Relaxed point defects in PbSi7N10 (Pc)

Each is one defect in a periodic cell, named by the atoms that it adds and removes. Nearby atoms may have rearranged, and its site needn't be the most stable one. Unless it was free, the lattice is the bulk crystal's, which may come from another functional.

One interstitial N atom (N41Pb4Si28, charge -1), loosely relaxed in r2SCAN:
73
Lattice="6.8681 -6.7202 -0.0052 6.8681 6.7202 -0.0052 -2.6372 0 9.2929" pbc="T T T"
Pb 6.906 0.389 0.089
Si 5.601 3.78 0.17
Si 5.609 -2.661 0.252
N 11.702 -1.504 0.614
N 9.688 -3.606 0.698
N 5.109 -1.097 0.677
N 9.668 3.095 0.722
Si 3.687 -0.207 0.788
Si 10.728 -0.128 0.756
N 12.582 -0.27 0.9
Si 8.467 -2.44 1.006
Si 8.39 4.217 1.017
N 9.068 -0.851 1.142
N 2.169 -0.955 1.233
N 5.449 2.667 1.509
N 5.45 -3.812 1.569
Si 3.815 -4.134 2.036
Si 3.786 2.517 2.016
N 3.538 0.853 2.167
N 10.469 0.891 2.201
N 7.488 1.02 2.438
N 7.776 -2.771 2.561
Si 8.911 0.147 2.556
Si 1.995 0.167 2.573
N 7.678 3.866 2.582
N 0.651 1.156 2.695
Si 6.66 2.445 2.744
Si 6.683 -4.102 2.762
Pb 5.798 6.275 3.223
N 3.414 -3.378 3.514
N 3.467 3.31 3.499
Si 8.899 -2.496 3.839
Si 1.959 -2.511 3.852
N 2.134 -0.808 4.007
N 9.14 -0.798 3.991
N 5.932 -4.046 4.373
N 5.957 2.478 4.373
Pb 5.492 -0.479 4.72
Si 4.259 -4.039 4.912
Si 4.278 2.612 4.89
N 8.352 -3.126 5.342
N 3.761 1.053 5.331
Si 9.345 0.153 5.431
N 8.339 3.566 5.363
Si 2.339 0.157 5.452
N 10.616 1.198 5.476
Si 7.077 -4.247 5.649
Si 7.117 2.419 5.662
N 7.745 0.839 5.801
N 0.832 0.919 5.87
N 4.103 -2.775 6.167
N 4.124 3.783 6.184
Si 2.451 -2.57 6.674
Si 2.495 4.084 6.653
N 2.149 -0.913 6.817
N 9.173 -0.926 6.845
N 6.148 -1.07 7.052
N 6.385 -3.881 7.212
Si 0.591 -0.196 7.199
Si 7.571 -0.195 7.196
N 6.442 2.789 7.213
N -0.815 -1.092 7.319
Si 5.332 -2.509 7.377
Si 5.335 4.119 7.381
N 2.138 3.184 8.072
N 2.144 -3.363 8.167
Pb 4.336 -6.197 8.293
Si 0.629 2.439 8.471
Si 7.554 2.477 8.493
N 7.766 0.776 8.605
N 0.772 0.746 8.653
N 4.654 -2.54 9.021
N 4.614 4.001 9.019

One interstitial N atom (N41Pb4Si28, charge -3), loosely relaxed in r2SCAN:
73
Lattice="6.8681 -6.7202 -0.0052 6.8681 6.7202 -0.0052 -2.6372 0 9.2929" pbc="T T T"
Si 5.564 -2.768 0.24
Si 5.563 4.056 0.206
N 11.804 -1.147 0.643
N 9.646 -3.638 0.699
N 5.105 -1.186 0.663
Si 10.434 -0.187 0.675
N 9.62 3.131 0.677
Si 3.754 -0.186 0.819
Si 8.34 -2.509 0.962
Si 8.43 4.348 0.995
N 8.913 -0.908 1.078
N 2.208 -0.824 1.226
N 5.4 -3.993 1.469
N 5.461 2.899 1.498
Si 3.77 -4.175 1.972
Si 3.834 2.585 2.009
N 0.115 0.618 2.134
N 10.318 0.84 2.108
N 3.702 0.883 2.201
N 7.559 -2.793 2.433
Si 8.718 0.062 2.533
N 7.752 3.932 2.544
N 7.365 1.05 2.577
Si 6.796 -4.432 2.738
Si 1.847 0.41 2.66
Si 6.68 2.578 2.696
N 3.443 -3.373 3.455
N 1.536 1.931 3.519
N 3.604 3.503 3.451
Pb 11.923 -0.464 3.646
Si 8.758 -2.929 3.739
Si 2.01 -2.453 3.817
Pb 5.375 -0.215 3.82
N 8.975 -0.943 3.907
N 2.225 -0.755 3.973
N 5.916 -4.295 4.34
N 5.974 2.664 4.332
Si 4.256 -4.143 4.827
Si 4.313 2.758 4.871
N 10.526 1.039 5.121
Si 9.172 0.082 5.305
N 3.867 1.17 5.31
N 8.351 3.622 5.334
N 8.296 -3.115 5.399
Si 2.451 0.245 5.37
Si 7.134 -4.366 5.574
Si 7.091 2.481 5.627
N 7.652 0.885 5.753
N 0.947 0.856 5.93
N 4.115 -2.986 6.146
N 4.107 3.933 6.176
Si 2.507 -2.604 6.635
Si 2.439 4.178 6.634
N 2.411 -0.884 6.818
N 9.025 -0.876 6.769
Si 7.447 -0.184 7.118
N 6.431 -3.984 7.184
N 6.063 -1.122 7.208
Si 0.764 -0.208 7.248
N 6.358 2.807 7.173
Si 5.351 -2.646 7.317
N -0.567 -1.146 7.301
Si 5.352 4.236 7.367
N 2.079 -3.368 8.106
N 2.124 3.372 8.121
Si 7.479 2.505 8.441
Pb 4.082 0.118 8.514
Si 0.688 2.463 8.463
N 7.642 0.794 8.563
N 1.024 0.781 8.667
N 4.588 -2.669 8.935
N 4.601 4.244 9.013
Pb 4.065 -6.333 9.192

One interstitial N atom (N41Pb4Si28, charge +2, atomic moments summing to 0.7 μB), loosely relaxed in r2SCAN:
73
Lattice="6.8681 -6.7202 -0.0052 6.8681 6.7202 -0.0052 -2.6372 0 9.2929" pbc="T T T"
Si 5.646 -2.552 0.149
Si 5.642 4.019 0.18
N 5.352 -0.932 0.508
N 12.045 -1.131 0.55
Si 3.89 -0.154 0.602
N 9.694 -3.605 0.68
Si 10.698 -0.178 0.732
N 9.594 2.93 0.668
Si 8.475 -2.441 0.94
Si 8.471 4.169 0.942
N 2.543 -1.149 1.105
N 9.118 -0.871 1.094
N 5.352 -3.611 1.533
N 5.486 2.812 1.454
Si 3.764 -4.177 1.984
N 0.765 0.637 2.036
N 3.666 0.859 2.047
Si 3.848 2.558 1.953
N 10.569 0.854 2.134
Si 2.385 -0.156 2.447
N 7.545 1.072 2.394
N 7.774 -2.681 2.532
Si 8.958 0.181 2.495
N 7.732 3.916 2.502
N 7.357 -5.187 2.745
Si 6.699 2.507 2.673
Si 6.425 -3.643 2.815
N 3.464 3.313 3.437
N 3.377 -3.458 3.492
Si 1.955 -2.552 3.811
Si 8.94 -2.463 3.802
N 9.2 -0.768 3.941
N 2.248 -0.839 3.962
N 5.97 2.517 4.309
N 5.888 -3.887 4.407
Pb 5.417 6.171 4.628
Pb 5.52 -0.4 4.692
Si 4.294 2.637 4.821
Si 4.216 -4.004 4.916
N 8.38 -3.082 5.301
N 3.761 1.101 5.284
N 8.325 3.598 5.333
Si 2.36 0.195 5.38
Si 9.309 0.186 5.372
N 10.711 1.124 5.408
Si 7.1 -4.167 5.62
Si 7.107 2.448 5.611
N 0.769 0.93 5.678
N 7.757 0.876 5.76
N 4.145 3.855 6.092
N 4.069 -2.782 6.165
Si 2.423 -2.512 6.641
Si 2.514 4.122 6.619
N 2.127 -0.851 6.734
N 9.194 -0.887 6.775
N -0.848 -1.034 6.98
N 6.147 -1.036 7.028
Si 0.584 -0.127 7.09
N 6.424 -3.849 7.166
Si 7.58 -0.178 7.151
N 6.44 2.792 7.171
Si 5.34 -2.501 7.336
Si 5.365 4.141 7.307
N 2.093 -3.269 8.145
N 2.155 3.338 8.092
Pb 10.81 0.266 8.401
Si 0.665 2.507 8.437
Si 7.565 2.469 8.444
N 0.79 0.794 8.533
N 7.897 0.776 8.56
N 4.684 4.16 8.94
N 4.688 -2.594 8.968
Pb 4.431 0.558 9.236

One interstitial N atom (N41Pb4Si28, charge -2, atomic moments summing to 0.7 μB), loosely relaxed in r2SCAN:
73
Lattice="6.8681 -6.7202 -0.0052 6.8681 6.7202 -0.0052 -2.6372 0 9.2929" pbc="T T T"
Si 5.575 -2.735 0.221
Si 5.56 4.026 0.208
N 5.097 -1.163 0.65
N 11.885 -1.144 0.64
N 9.635 -3.634 0.664
Si 10.516 -0.187 0.681
N 9.633 3.106 0.683
Si 3.733 -0.192 0.823
Si 8.372 -2.482 0.935
Si 8.419 4.292 1
N 8.993 -0.907 1.102
N 2.194 -0.876 1.226
N 5.422 -3.911 1.492
N 5.419 2.872 1.505
Si 3.796 -4.153 1.977
Si 3.789 2.584 1.987
N 0.234 0.758 2.087
N 10.4 0.851 2.117
N 3.599 0.889 2.206
N 7.657 -2.799 2.459
Si 8.765 0.138 2.486
N 7.716 3.912 2.547
N 7.395 1.066 2.57
Si 6.765 -4.331 2.691
Si 1.88 0.321 2.656
Si 6.649 2.558 2.691
N 3.42 -3.386 3.459
N 3.477 3.434 3.453
Pb 12.022 -0.302 3.742
N 1.382 1.739 3.706
Si 8.791 -2.561 3.763
Si 1.979 -2.493 3.817
N 9.027 -0.83 3.907
N 2.225 -0.809 3.982
Pb 5.365 -0.171 3.966
N 5.892 -4.289 4.282
N 5.916 2.603 4.328
Si 4.256 -4.107 4.828
Si 4.248 2.733 4.871
N 10.562 1.063 5.167
N 8.315 -3.087 5.332
N 3.79 1.15 5.329
N 8.321 3.606 5.341
Si 7.218 -4.438 5.41
Si 9.193 0.14 5.352
Si 2.389 0.187 5.388
Si 7.061 2.468 5.623
N 7.656 0.885 5.754
N 0.892 0.79 5.965
N 4.107 -2.959 6.131
N 4.096 3.915 6.169
Si 2.496 -2.622 6.639
Si 2.433 4.171 6.631
N 2.376 -0.912 6.846
N 9.037 -0.878 6.765
N 6.454 -3.971 7.107
Si 7.452 -0.184 7.125
N 6.055 -1.1 7.163
N 6.353 2.776 7.177
Si 5.372 -2.644 7.284
Si 0.728 -0.239 7.292
N -0.615 -1.168 7.378
Si 5.337 4.183 7.378
N 2.086 -3.384 8.113
N 2.117 3.362 8.109
Si 0.664 2.46 8.415
Si 7.489 2.485 8.445
Pb 4.051 0.128 8.456
N 7.68 0.781 8.566
N 0.984 0.78 8.681
N 4.603 -2.638 8.925
N 4.597 4.173 9.015
Pb 4.218 -6.446 9.111

One interstitial Si atom (N40Pb4Si29, charge +4), loosely relaxed in r2SCAN:
73
Lattice="6.8681 -6.7202 -0.0052 6.8681 6.7202 -0.0052 -2.6372 0 9.2929" pbc="T T T"
Si 5.648 -2.761 0.223
Si 5.583 4.045 0.197
N 11.793 -1.172 0.612
N 9.732 -3.58 0.679
Si 10.506 -0.153 0.681
N 9.625 3.044 0.697
N 5.457 -1.007 0.803
Si 3.865 -0.128 0.814
Si 8.381 -2.633 0.987
Si 8.46 4.24 0.996
N 8.634 -0.861 1.096
Si 6.938 -0.147 1.054
N 2.397 -0.99 1.189
N 5.412 -3.925 1.506
N 5.446 2.866 1.484
Si 3.764 -4.198 1.999
Si 3.829 2.578 2.002
N 10.35 0.823 2.102
N 3.639 0.896 2.19
N 0.603 0.969 2.323
N 7.323 0.964 2.303
N 7.722 -2.926 2.548
Si 2.057 0.134 2.5
Si 8.876 0.141 2.599
N 7.768 3.857 2.552
Si 6.658 -4.309 2.702
Si 6.617 2.586 2.683
N 3.428 -3.456 3.5
N 3.44 3.328 3.489
Si 8.83 -2.554 3.818
Si 2.013 -2.518 3.837
N 2.278 -0.798 3.959
N 8.992 -0.831 3.968
N 5.961 -4.242 4.341
N 5.966 2.55 4.318
Pb 5.541 -0.561 4.54
Pb 5.567 6.253 4.655
Si 4.277 -4.139 4.868
Si 4.312 2.737 4.851
N 8.361 -3.167 5.329
N 10.66 1.023 5.31
Si 2.393 0.141 5.382
Si 9.264 0.127 5.427
N 8.328 3.63 5.365
N 3.838 1.126 5.46
Si 7.113 -4.28 5.633
Si 7.099 2.479 5.628
N 0.89 0.874 5.812
N 7.696 0.885 5.756
N 4.115 -2.924 6.146
N 4.132 3.921 6.132
Si 2.493 -2.574 6.649
Si 2.473 4.126 6.634
N 2.354 -0.863 6.817
N 9.029 -0.934 6.789
N -0.67 -1.076 7.041
N 5.983 -1.011 7.029
Si 7.502 -0.188 7.132
N 6.475 -3.892 7.199
Si 0.723 -0.18 7.204
N 6.327 2.776 7.194
Si 5.329 -2.611 7.341
Si 5.34 4.249 7.356
Pb 4.364 0.776 7.651
N 2.218 3.274 8.097
N 2.045 -3.256 8.169
Si 0.73 2.464 8.465
Si 7.493 2.496 8.466
N 0.977 0.752 8.642
N 7.638 0.777 8.562
N 4.646 -2.738 8.969
N 4.637 4.275 9.009
Pb 4.17 -6.375 9.251

One interstitial Si atom (N40Pb4Si29, charge +3, atomic moments summing to 0.6 μB), loosely relaxed in r2SCAN:
73
Lattice="6.8681 -6.7202 -0.0052 6.8681 6.7202 -0.0052 -2.6372 0 9.2929" pbc="T T T"
Si 5.646 -2.743 0.241
Si 5.581 4.038 0.205
N 11.796 -1.177 0.629
N 9.729 -3.592 0.675
Si 10.473 -0.178 0.704
N 9.644 3.048 0.695
Si 3.863 -0.154 0.812
N 5.414 -1.052 0.852
Si 8.394 -2.62 0.996
Si 6.926 -0.096 0.983
Si 8.458 4.226 0.99
N 8.714 -0.881 1.131
N 2.369 -0.991 1.173
N 5.419 -3.947 1.5
N 5.454 2.839 1.482
Si 3.772 -4.208 2.002
Si 3.829 2.569 1.994
N 10.348 0.823 2.121
N 3.618 0.889 2.176
N 0.589 0.965 2.327
N 7.325 0.925 2.359
Si 2.042 0.125 2.488
N 7.771 3.827 2.543
N 7.73 -2.931 2.554
Si 8.87 0.124 2.618
Si 6.659 -4.304 2.703
Si 6.63 2.544 2.684
N 3.44 -3.447 3.496
N 3.462 3.364 3.461
Si 8.841 -2.552 3.819
Si 2.009 -2.531 3.826
N 2.235 -0.816 3.941
N 9.01 -0.837 3.993
N 5.961 -4.234 4.341
N 5.972 2.551 4.322
Pb 5.511 -0.517 4.562
Pb 5.569 6.272 4.653
Si 4.302 2.72 4.82
Si 4.279 -4.126 4.872
N 8.373 -3.178 5.327
N 10.663 1.034 5.318
N 3.793 1.121 5.307
Si 2.383 0.141 5.352
Si 9.271 0.128 5.44
N 8.346 3.615 5.357
Si 7.11 -4.275 5.635
Si 7.108 2.479 5.63
N 0.875 0.875 5.8
N 7.71 0.89 5.776
N 4.133 3.889 6.135
N 4.122 -2.915 6.151
Si 2.498 -2.567 6.646
Si 2.476 4.123 6.635
N 2.333 -0.864 6.788
N 9.043 -0.935 6.8
N -0.688 -1.061 7.031
N 6.004 -1.014 7.046
Si 7.502 -0.189 7.146
N 6.467 -3.893 7.199
Si 0.721 -0.182 7.191
N 6.372 2.81 7.194
Si 5.348 4.249 7.348
Si 5.335 -2.588 7.35
Pb 4.343 0.966 7.686
N 2.205 3.278 8.102
N 2.067 -3.257 8.168
Si 0.72 2.454 8.464
Si 7.519 2.495 8.467
N 0.98 0.742 8.636
N 7.659 0.776 8.579
N 4.65 -2.721 8.984
N 4.637 4.246 9.002
Pb 4.118 -6.358 9.273

One interstitial Pb atom (N40Pb5Si28, charge +4), loosely relaxed in r2SCAN:
73
Lattice="6.8681 -6.7202 -0.0052 6.8681 6.7202 -0.0052 -2.6372 0 9.2929" pbc="T T T"
Si 5.567 -2.679 0.233
Si 5.561 4.036 0.216
Pb 6.62 0.481 0.604
N 9.641 -3.578 0.693
N 11.913 -1.153 0.711
Si 3.585 -0.145 0.729
N 9.627 3.113 0.715
Si 10.557 -0.168 0.803
N 5.022 -1.109 0.882
Si 8.383 -2.457 1.01
Si 8.371 4.229 0.995
N 2.091 -0.898 1.148
N 8.965 -0.854 1.181
N 5.397 -3.851 1.512
N 5.435 2.758 1.493
Si 3.764 -4.143 2.021
Si 3.753 2.57 1.99
N 3.508 0.876 2.154
N 10.405 0.903 2.191
N 0.487 1.055 2.431
Si 1.892 0.185 2.51
N 7.689 -2.799 2.564
Si 8.89 0.158 2.612
N 7.384 1.036 2.554
N 7.707 3.901 2.57
Si 6.623 -4.173 2.718
Si 6.618 2.592 2.785
N 3.453 -3.285 3.498
N 3.419 3.363 3.462
Pb 4.976 -0.893 3.617
Si 1.945 -2.477 3.843
Si 8.819 -2.476 3.835
N 2.24 -0.757 3.944
N 9.086 -0.786 4.017
N 5.927 -4.077 4.347
N 5.948 2.629 4.385
Pb 5.501 6.36 4.535
Si 4.283 2.784 4.823
Si 4.266 -4.025 4.898
N 8.357 -3.131 5.343
N 10.685 1.128 5.317
N 3.75 1.166 5.308
Si 2.307 0.2 5.382
Si 9.312 0.182 5.448
N 8.316 3.666 5.366
Si 7.067 -4.195 5.633
Si 7.127 2.482 5.642
N 0.781 0.916 5.775
N 7.808 0.961 5.868
N 4.09 -2.798 6.162
N 4.102 3.86 6.168
Si 2.459 -2.509 6.658
Si 2.463 4.135 6.658
N 9.141 -0.904 6.822
N 2.274 -0.802 6.802
N -0.697 -1.129 7.058
N 6.134 -1.004 7.114
N 6.405 -3.818 7.197
Si 0.636 -0.151 7.169
Si 7.642 -0.148 7.197
Pb 4.768 0.749 7.177
N 6.32 2.728 7.218
Si 5.295 -2.517 7.374
Si 5.303 4.212 7.369
N 2.039 -3.249 8.147
N 2.124 3.329 8.132
Si 0.637 2.519 8.47
Si 7.528 2.49 8.505
N 0.83 0.799 8.604
N 7.763 0.793 8.649
N 4.585 -2.507 9.005
N 4.597 4.136 8.995
Pb 4.101 -6.324 9.262

One interstitial Pb atom (N40Pb5Si28, charge +2), loosely relaxed in r2SCAN:
73
Lattice="6.8681 -6.7202 -0.0052 6.8681 6.7202 -0.0052 -2.6372 0 9.2929" pbc="T T T"
Si 5.621 4.007 0.136
Si 5.634 -2.687 0.235
N 11.928 -1.106 0.443
N 9.717 -3.568 0.688
N 5.18 -1.12 0.672
Si 10.526 -0.176 0.654
N 9.711 3.106 0.686
Si 3.813 -0.159 0.817
Si 8.425 -2.498 0.976
Si 8.501 4.268 0.991
N 8.996 -0.884 1.078
N 2.31 -0.925 1.241
N 5.473 -3.911 1.501
N 5.46 2.944 1.513
Si 3.837 -4.183 1.987
Si 3.83 2.613 2.007
N 10.469 0.838 2.081
N 3.673 0.926 2.19
N 7.47 1.105 2.373
N 7.747 -2.822 2.538
Si 8.851 0.181 2.47
N 0.682 1.077 2.496
Pb 6.074 5.931 2.522
Si 2.126 0.204 2.56
N 7.772 3.937 2.551
Si 6.696 -4.193 2.718
Si 6.685 2.547 2.687
N 3.447 -3.43 3.479
N 3.469 3.415 3.482
Si 2.048 -2.471 3.838
Si 8.858 -2.47 3.798
N 9.065 -0.75 3.919
N 2.284 -0.768 4.006
N 5.964 2.644 4.319
N 5.956 -4.19 4.36
Pb 5.455 -0.352 4.558
Si 4.29 -4.014 4.88
Si 4.295 2.73 4.86
N 8.361 -3.097 5.322
Si 9.168 0.217 5.331
N 3.796 1.183 5.35
N 8.37 3.631 5.344
Pb 5.341 6.301 5.299
Si 2.434 0.197 5.455
N 10.509 1.235 5.535
Si 7.122 -4.244 5.649
Si 7.094 2.532 5.616
N 7.629 0.913 5.728
N 0.881 0.904 5.874
N 4.142 -2.81 6.134
N 4.162 3.974 6.162
Si 2.51 -2.549 6.65
Si 2.481 4.182 6.62
N 9.09 -0.834 6.745
N 2.299 -0.875 6.842
N 6.089 -1.042 7.069
Si 7.474 -0.148 7.11
N 6.421 -3.902 7.203
N 6.431 2.849 7.188
N -0.674 -1.05 7.314
Si 0.772 -0.147 7.284
Si 5.355 -2.528 7.35
Si 5.367 4.177 7.44
N 2.186 -3.398 8.121
N 2.151 3.357 8.071
Pb 10.53 0.778 8.25
Si 7.547 2.527 8.447
N 7.805 0.815 8.529
Si 0.691 2.496 8.475
N 0.991 0.817 8.682
N 4.655 -2.617 8.976
N 4.67 4.108 9.035
Pb 4.209 0.366 9.162

One interstitial Pb atom (N40Pb5Si28, charge +3, atomic moments summing to 0.8 μB), loosely relaxed in r2SCAN:
73
Lattice="6.8681 -6.7202 -0.0052 6.8681 6.7202 -0.0052 -2.6372 0 9.2929" pbc="T T T"
Si 5.563 -2.679 0.239
Si 5.564 4.035 0.224
Pb 6.582 0.482 0.634
N 9.634 -3.584 0.694
N 11.927 -1.144 0.709
Si 3.578 -0.163 0.723
N 9.636 3.119 0.713
Si 10.563 -0.168 0.81
N 4.968 -1.158 0.899
Si 8.387 -2.449 1.015
Si 8.37 4.226 0.993
N 2.062 -0.887 1.127
N 8.991 -0.862 1.21
N 5.406 -3.868 1.506
N 5.433 2.776 1.516
Si 3.772 -4.143 2.018
Si 3.753 2.575 1.991
N 3.498 0.878 2.14
N 10.416 0.905 2.196
N 0.491 1.064 2.434
Si 1.885 0.182 2.5
N 7.69 -2.794 2.57
Si 8.895 0.17 2.627
N 7.416 1.06 2.604
N 7.71 3.901 2.569
Si 6.623 -4.169 2.72
Si 6.626 2.59 2.799
N 3.456 -3.295 3.495
N 3.421 3.381 3.455
Pb 4.964 -0.828 3.602
Si 1.953 -2.486 3.836
Si 8.823 -2.47 3.84
N 2.219 -0.77 3.925
N 9.095 -0.784 4.03
N 5.93 -4.075 4.349
N 5.946 2.634 4.397
Pb 5.493 6.357 4.548
Si 4.27 2.769 4.814
Si 4.269 -4.017 4.898
N 3.717 1.156 5.209
N 8.352 -3.124 5.349
N 10.682 1.137 5.32
Si 2.298 0.197 5.354
N 8.334 3.651 5.358
Si 9.31 0.188 5.457
Si 7.065 -4.196 5.639
Si 7.129 2.486 5.654
N 0.775 0.914 5.763
N 7.8 0.954 5.876
N 4.102 -2.794 6.167
N 4.1 3.841 6.171
Si 2.467 -2.51 6.654
Si 2.464 4.136 6.664
N 9.156 -0.899 6.828
N 2.257 -0.807 6.777
N -0.73 -1.099 7.05
N 6.172 -1.046 7.127
Pb 4.755 0.753 7.14
N 6.395 -3.854 7.203
Si 0.629 -0.152 7.157
Si 7.639 -0.162 7.206
N 6.364 2.776 7.218
Si 5.313 -2.521 7.382
Si 5.311 4.21 7.363
N 2.062 -3.259 8.142
N 2.111 3.34 8.141
Si 0.634 2.508 8.473
Si 7.537 2.497 8.499
N 0.83 0.787 8.6
N 7.77 0.795 8.655
N 4.587 -2.506 9.015
N 4.599 4.122 8.992
Pb 4.103 -6.316 9.25

One interstitial Pb atom (N40Pb5Si28, charge +1, atomic moments summing to 0.6 μB), loosely relaxed in r2SCAN:
73
Lattice="6.8681 -6.7202 -0.0052 6.8681 6.7202 -0.0052 -2.6372 0 9.2929" pbc="T T T"
Si 5.621 4.029 0.147
Si 5.622 -2.696 0.229
N 11.927 -1.105 0.475
Si 10.535 -0.163 0.65
N 9.71 -3.578 0.681
N 5.182 -1.12 0.675
N 9.696 3.118 0.673
Si 3.815 -0.159 0.829
Si 8.423 -2.499 0.972
Si 8.493 4.289 0.984
N 9.004 -0.891 1.078
N 2.298 -0.903 1.233
N 5.461 -3.891 1.515
N 5.457 2.941 1.504
Si 3.822 -4.163 1.976
Si 3.83 2.618 2.002
N 10.453 0.855 2.076
N 3.653 0.936 2.193
N 7.468 1.116 2.369
N 7.747 -2.843 2.531
Si 8.842 0.185 2.457
N 0.652 1.064 2.538
N 7.761 3.957 2.547
Si 2.104 0.209 2.56
Si 6.678 -4.197 2.723
Si 6.686 2.558 2.676
Pb 6.002 5.923 2.658
N 3.454 -3.352 3.44
N 3.469 3.426 3.474
Si 2.033 -2.451 3.834
Si 8.849 -2.477 3.794
N 9.015 -0.761 3.899
N 2.275 -0.751 4.01
N 5.97 2.664 4.305
N 5.949 -4.191 4.373
Pb 5.484 -0.365 4.563
Si 4.259 -3.99 4.84
Si 4.31 2.756 4.852
N 8.37 -3.114 5.321
Si 9.117 0.227 5.295
N 3.821 1.202 5.33
N 8.354 3.651 5.345
N 10.365 1.32 5.375
Si 2.468 0.211 5.451
Pb 5.259 6.411 5.509
Si 7.088 2.528 5.611
Si 7.128 -4.263 5.654
N 7.563 0.887 5.697
N 0.917 0.897 5.915
N 4.145 -2.827 6.13
N 4.184 3.985 6.168
Si 2.515 -2.55 6.646
Si 2.495 4.192 6.612
N 9.062 -0.832 6.716
N 2.413 -0.857 6.839
N 6.081 -1.058 7.057
Si 7.458 -0.145 7.11
N 6.428 -3.913 7.209
N 6.404 2.765 7.182
Si 5.349 -2.545 7.342
Si 0.874 -0.192 7.318
N -0.416 -1.246 7.398
Si 5.414 4.141 7.448
N 2.154 -3.361 8.118
N 2.156 3.38 8.07
Pb 10.655 0.614 8.245
Si 7.547 2.514 8.439
N 7.747 0.805 8.529
Si 0.711 2.498 8.471
N 1.038 0.823 8.693
N 4.649 -2.608 8.973
N 4.667 4.135 9.025
Pb 4.206 0.338 9.095

N in place of one Si atom (N41Pb4Si27, charge +1), loosely relaxed in r2SCAN:
72
Lattice="6.8681 -6.7202 -0.0052 6.8681 6.7202 -0.0052 -2.6372 0 9.2929" pbc="T T T"
Si 5.621 -2.759 0.224
Si 5.622 4.133 0.209
N 11.945 -1.023 0.55
N 9.712 -3.682 0.714
N 5.074 -1.233 0.712
Si 10.535 -0.148 0.749
N 9.738 3.26 0.67
Si 3.804 -0.115 0.911
Si 8.459 -2.559 0.986
Si 8.435 4.333 1.021
N 9.006 -0.941 1.157
N 2.157 -0.766 1.44
N 5.494 -4.032 1.496
N 5.498 3.053 1.523
Si 3.809 -4.15 1.986
Si 3.911 2.576 2.012
N 10.314 0.921 2.113
N 4.085 0.915 2.196
N 7.351 1.039 2.44
N 7.787 -2.978 2.546
Si 8.784 0.163 2.51
N 0.855 0.887 2.503
N 7.798 3.872 2.539
N 1.618 -0.1 2.617
Si 6.696 -4.282 2.73
Si 6.67 2.577 2.676
N 3.526 -3.326 3.472
N 3.484 3.399 3.47
Pb 5.409 -0.222 3.745
Si 2.034 -2.521 3.781
Si 8.878 -2.511 3.815
N 2.037 -0.698 3.808
N 8.995 -0.791 3.944
N 5.995 -4.275 4.336
N 5.977 2.627 4.328
Pb 5.477 6.233 4.721
Si 4.295 2.71 4.844
Si 4.31 -4.069 4.861
N 3.79 1.146 5.219
N 8.359 -3.105 5.342
N 10.639 1.091 5.31
N 8.401 3.615 5.299
Si 9.218 0.18 5.363
Si 2.415 0.254 5.36
Si 7.112 2.506 5.62
Si 7.129 -4.241 5.664
N 0.894 0.921 5.834
N 7.728 0.94 5.81
N 4.133 3.925 6.14
N 4.18 -2.894 6.151
Si 2.547 -2.577 6.611
N 2.286 -0.889 6.699
Si 2.481 4.159 6.652
N 9.114 -0.853 6.796
N -0.738 -1.009 7.013
N 6.454 -3.92 7.216
Si 0.728 -0.171 7.193
Si 7.481 -0.138 7.167
N 6.436 2.888 7.181
N 6.137 -1.068 7.294
Si 5.362 4.231 7.349
Si 5.388 -2.55 7.368
N 2.177 -3.379 8.089
N 2.17 3.371 8.135
Si 7.547 2.555 8.444
Pb 10.616 0.407 8.486
Si 0.725 2.45 8.487
N 7.754 0.845 8.603
N 0.923 0.725 8.666
N 4.649 -2.638 9.009
Pb 4.256 0.187 9.021
N 4.684 4.282 8.989

N in place of one Si atom (N41Pb4Si27, charge -1), loosely relaxed in r2SCAN:
72
Lattice="6.8681 -6.7202 -0.0052 6.8681 6.7202 -0.0052 -2.6372 0 9.2929" pbc="T T T"
Pb 6.475 -5.85 0.014
Si 5.56 -2.817 0.189
Si 5.61 4.199 0.214
N 5.266 -1.193 0.613
N 11.858 -1.006 0.644
N 9.724 -3.636 0.702
Si 3.936 -0.193 0.733
Si 10.405 -0.185 0.748
N 9.582 3.105 0.684
Si 8.373 -2.619 0.93
Si 8.452 4.32 0.971
N 8.857 -0.995 1.168
N 2.406 -0.918 1.179
N 5.325 -4.122 1.25
N 5.482 3.026 1.516
Si 3.793 -4.217 1.955
Si 3.895 2.633 2.004
N 10.216 0.853 2.118
N 1.013 1.274 2.127
N 3.822 0.892 2.158
N 7.788 -3.172 2.534
Si 2.289 0.107 2.524
Si 8.675 0.159 2.507
N 7.783 4.003 2.543
N 7.314 1.123 2.624
Si 6.673 2.682 2.716
N 7.926 -4.46 2.943
N 3.497 -3.39 3.453
N 3.449 3.404 3.48
Si 2.069 -2.488 3.806
Si 8.814 -2.537 3.851
N 8.781 -0.832 3.93
N 2.349 -0.762 3.986
Pb 5.651 -0.149 4.048
N 5.944 2.775 4.337
N 5.832 -4.544 4.589
Pb 5.437 6.536 4.564
Si 4.228 -4.144 4.881
Si 4.292 2.803 4.887
N 10.397 1.067 5.24
N 3.911 1.194 5.308
N 8.361 3.628 5.307
N 8.312 -3.132 5.356
Si 9.036 0.147 5.363
Si 2.556 0.214 5.424
Si 7.099 -4.325 5.635
Si 7.046 2.57 5.64
N 1.051 0.922 5.847
N 7.499 0.915 5.773
N 4.102 -2.976 6.176
N 4.067 4.014 6.156
Si 2.494 -2.598 6.62
Si 2.409 4.204 6.654
N 2.402 -0.884 6.809
N 8.89 -0.87 6.759
N -0.667 -0.975 6.999
N 6.498 -3.935 7.238
N 5.953 -1.1 7.243
Si 0.774 -0.153 7.164
Si 7.345 -0.168 7.169
N 6.342 2.925 7.182
Si 5.331 -2.673 7.347
Si 5.327 4.344 7.342
N 2.034 -3.355 8.061
N 2.168 3.428 8.154
Pb 4.201 0.202 8.501
Si 0.763 2.485 8.482
Si 7.437 2.518 8.458
N 1.064 0.78 8.616
N 7.525 0.791 8.595
N 4.611 -2.826 8.958
N 4.645 4.349 8.991
